Relaxed structures: P-6m2 MoP(10-10) on I4/mmm Ca4As2O(001)

2 cells of MoP(10-10) on 1 of Ca4As2O(001), with [1-21-3] along [010]; the film is strained by +0.7% and −0.8% in the plane and −0.1% along its normal. The learned potential PET-MAD placed the film on the substrate, for up to three pairs of terminations. DFT then relaxed up to 6 Å on each side of the interface, with the rest of the substrate held and the rest of the film rigid, and the same atoms of each slab alone.

The interface (6 As, 12 Ca, 10 Mo, 3 O and 10 P atoms), relaxed in r2SCAN+rVV10:
41
Lattice="4.5304 0 0 0 4.5304 0 0 0 48" pbc="T T F"
Ca 0.002 0.004 6.608
As 2.263 2.263 7.014
Ca 2.263 0 9.126
Ca 4.527 2.265 9.128
O 4.53 4.529 9.079
As 2.265 2.265 11.226
Ca 0 0 11.755
Ca 2.265 2.265 14.171
As 0 0 14.7
Ca 2.265 0 16.803
Ca 0 2.265 16.803
O 2.265 2.265 16.803
As 0 0 18.905
Ca 2.265 2.265 19.434
Ca 0 0 21.85
As 2.265 2.265 22.379
O 0 4.508 24.42
Ca 0 2.24 24.468
Ca 2.264 4.513 24.463
As 2.273 2.254 26.542
Ca 4.501 4.335 27.101
P 2.422 3.328 29.351
P 0.177 1.15 29.457
Mo 2.44 1.044 30.468
Mo 0.144 3.379 30.482
P 3.551 2.221 32.278
P 1.297 4.486 32.289
Mo 1.29 2.221 33.215
Mo 3.559 4.485 33.216
P 0.161 1.084 35.069
P 2.426 3.349 35.069
Mo 2.426 1.085 36.004
Mo 0.16 3.35 36.004
P 3.557 2.216 37.866
P 1.292 4.481 37.866
Mo 1.294 2.216 38.791
Mo 3.56 4.481 38.791
P 0.164 1.081 40.692
P 2.429 3.346 40.692
Mo 2.429 1.081 41.398
Mo 0.164 3.346 41.398

The strained slab of P-6m2 MoP(10-10) alone (10 Mo and 10 P atoms), relaxed in r2SCAN+rVV10:
20
Lattice="4.5304 0 0 0 4.5304 0 0 0 25.6" pbc="T T F"
P 0.16 1.015 6.8
P 2.425 3.28 6.8
Mo 2.425 1.015 7.829
Mo 0.16 3.28 7.829
P 3.558 2.147 9.642
P 1.292 4.412 9.642
Mo 1.292 2.147 10.574
Mo 3.558 4.412 10.574
P 0.16 1.014 12.426
P 2.425 3.279 12.426
Mo 2.425 1.015 13.361
Mo 0.16 3.28 13.361
P 3.557 2.146 15.223
P 1.292 4.411 15.223
Mo 1.294 2.146 16.148
Mo 3.559 4.411 16.148
P 0.163 1.011 18.049
P 2.428 3.276 18.049
Mo 2.429 1.011 18.755
Mo 0.164 3.277 18.755
